Relaxed structures from a DFT study of imidazole adsorbed on bare W(110)

They can include metastable forms and reference structures, such as a clean host or a free molecule. Learned potentials proposed many of the starting structures, and made any amorphous part.

A slab (C3H4N2W64), relaxed in r2SCAN+rVV10 with the first 32 atoms held:
73
Lattice="10.9511 0 0 -3.6504 10.3248 0 0 0 28" pbc="T T F"
W 0.913 1.291 5
W 3.65 1.291 5
W 6.388 1.291 5
W 9.126 1.291 5
W 0 3.872 5
W 2.738 3.872 5
W 5.476 3.872 5
W 8.213 3.872 5
W -0.913 6.453 5
W 1.825 6.453 5
W 4.563 6.453 5
W 7.301 6.453 5
W -1.825 9.034 5
W 0.913 9.034 5
W 3.65 9.034 5
W 6.388 9.034 5
W 0 0 7.235
W 2.738 0 7.235
W 5.476 0 7.235
W 8.213 0 7.235
W -0.913 2.581 7.235
W 1.825 2.581 7.235
W 4.563 2.581 7.235
W 7.301 2.581 7.235
W -1.825 5.162 7.235
W 0.913 5.162 7.235
W 3.65 5.162 7.235
W 6.388 5.162 7.235
W -2.738 7.744 7.235
W 0 7.744 7.235
W 2.738 7.744 7.235
W 5.476 7.744 7.235
W 0.907 1.281 9.46
W 3.632 1.288 9.485
W 6.375 1.3 9.481
W 9.121 1.289 9.476
W 0.013 3.86 9.484
W 2.75 3.867 9.49
W 5.467 3.878 9.486
W 8.216 3.871 9.465
W -0.906 6.45 9.472
W 1.838 6.445 9.482
W 4.572 6.466 9.459
W 7.307 6.452 9.48
W -1.82 9.027 9.482
W 0.916 9.031 9.467
W 3.651 9.036 9.477
W 6.389 9.036 9.484
W 7.313 2.593 11.638
W 10.006 2.572 11.624
W -1.81 5.157 11.638
W 0.898 5.169 11.644
W 6.416 5.173 11.613
W -2.729 7.74 11.647
W 0.019 7.734 11.64
W 5.483 7.749 11.636
W 2.745 7.752 11.629
W -0.911 10.294 11.619
W 1.828 10.319 11.637
W 4.562 10.319 11.647
W 7.299 10.316 11.625
W 4.595 2.56 11.741
W 3.681 5.208 11.717
W 1.783 2.544 11.766
C 2.023 4.235 13.488
N 1.844 2.857 13.822
C 4.152 3.317 13.818
N 3.431 4.608 13.782
C 3.114 2.301 13.857
H 1.286 4.897 13.978
H 3.24 1.318 14.287
H 4.994 3.296 14.499
H 3.55 5.195 14.601

A slab (C3H4N2W64), relaxed in rev-vdW-DF2 with the first 32 atoms held:
73
Lattice="10.9873 0 0 -3.6624 10.3589 0 0 0 28.0924" pbc="T T F"
W 0.916 1.295 5.016
W 3.662 1.295 5.016
W 6.409 1.295 5.016
W 9.156 1.295 5.016
W 0 3.885 5.016
W 2.747 3.885 5.016
W 5.494 3.885 5.016
W 8.24 3.885 5.016
W -0.916 6.474 5.016
W 1.831 6.474 5.016
W 4.578 6.474 5.016
W 7.325 6.474 5.016
W -1.831 9.064 5.016
W 0.916 9.064 5.016
W 3.662 9.064 5.016
W 6.409 9.064 5.016
W 0 0 7.259
W 2.747 0 7.259
W 5.494 0 7.259
W 8.24 0 7.259
W -0.916 2.59 7.259
W 1.831 2.59 7.259
W 4.578 2.59 7.259
W 7.325 2.59 7.259
W -1.831 5.179 7.259
W 0.916 5.179 7.259
W 3.662 5.179 7.259
W 6.409 5.179 7.259
W -2.747 7.77 7.259
W 0 7.77 7.259
W 2.747 7.77 7.259
W 5.494 7.77 7.259
W 0.905 1.296 9.501
W 3.652 1.27 9.474
W 6.398 1.303 9.531
W 9.141 1.305 9.507
W 0.005 3.881 9.499
W 2.763 3.879 9.516
W 5.51 3.895 9.519
W 8.241 3.888 9.51
W -0.907 6.474 9.503
W 1.844 6.468 9.503
W 4.588 6.472 9.518
W 7.346 6.503 9.465
W -1.828 9.064 9.507
W 0.925 9.053 9.509
W 3.659 9.064 9.506
W 6.407 9.067 9.503
W -0.934 10.318 11.637
W 8.235 0.004 11.678
W 4.493 2.488 11.72
W 1.802 2.564 11.674
W 10.066 2.603 11.679
W -1.812 5.191 11.661
W 0.942 5.162 11.674
W 6.475 5.226 11.694
W -2.745 7.767 11.659
W 0.012 7.755 11.68
W 2.76 7.764 11.683
W 5.5 7.766 11.665
W 1.833 10.327 11.703
W 7.309 10.354 11.672
W 7.383 2.558 11.785
W 3.62 5.173 11.753
N 4.55 4.088 13.344
C 5.972 4.285 13.633
C 5.318 1.984 13.775
C 4.116 2.813 13.833
N 6.511 2.876 13.791
H 5.424 1.048 14.33
H 3.239 2.71 14.475
H 7.103 2.778 14.626
H 6.137 4.855 14.565

A slab (C3H4N2W64), relaxed in vdW-DF2 with the first 32 atoms held:
73
Lattice="11.2424 0 0 -3.7475 10.5994 0 0 0 28.7448" pbc="T T F"
W 0.937 1.325 5.133
W 3.747 1.325 5.133
W 6.558 1.325 5.133
W 9.369 1.325 5.133
W 0 3.975 5.133
W 2.811 3.975 5.133
W 5.622 3.975 5.133
W 8.431 3.975 5.133
W -0.937 6.625 5.133
W 1.873 6.625 5.133
W 4.684 6.625 5.133
W 7.495 6.625 5.133
W -1.874 9.274 5.133
W 0.937 9.274 5.133
W 3.747 9.274 5.133
W 6.558 9.274 5.133
W 0 0 7.428
W 2.811 0 7.428
W 5.622 0 7.428
W 8.431 0 7.428
W -0.937 2.65 7.428
W 1.873 2.65 7.428
W 4.684 2.65 7.428
W 7.495 2.65 7.428
W -1.874 5.299 7.428
W 0.937 5.299 7.428
W 3.747 5.299 7.428
W 6.558 5.299 7.428
W -2.811 7.95 7.428
W 0 7.95 7.428
W 2.811 7.95 7.428
W 5.622 7.95 7.428
W 0.925 1.325 9.723
W 3.738 1.303 9.701
W 9.35 1.337 9.73
W 0.003 3.973 9.72
W 2.829 3.968 9.745
W 8.427 3.977 9.739
W -0.927 6.624 9.725
W 1.889 6.616 9.726
W 4.697 6.618 9.745
W 7.521 6.657 9.68
W -1.869 9.277 9.73
W 0.946 9.263 9.732
W 3.745 9.274 9.725
W 6.556 9.279 9.726
W 6.545 1.337 9.757
W 5.634 3.984 9.761
W 1.835 2.615 11.938
W -1.856 5.321 11.933
W 0.964 5.277 11.948
W -2.804 7.954 11.932
W 5.633 7.95 11.935
W -0.958 10.555 11.916
W 7.479 10.595 11.946
W 8.416 0.009 11.952
W 4.586 2.529 12.029
W 10.295 2.669 11.953
W 3.686 5.303 12.039
W 6.644 5.374 11.98
W 0.009 7.932 11.955
W 2.827 7.935 11.955
W 1.866 10.548 11.955
W 7.565 2.611 12.067
N 4.645 4.258 13.697
C 6.088 4.488 13.96
N 6.659 3.057 14.12
C 5.455 2.168 14.212
C 4.269 2.981 14.223
H 5.578 1.25 14.769
H 3.359 2.839 14.787
H 7.268 2.993 14.939
H 6.24 5.037 14.895
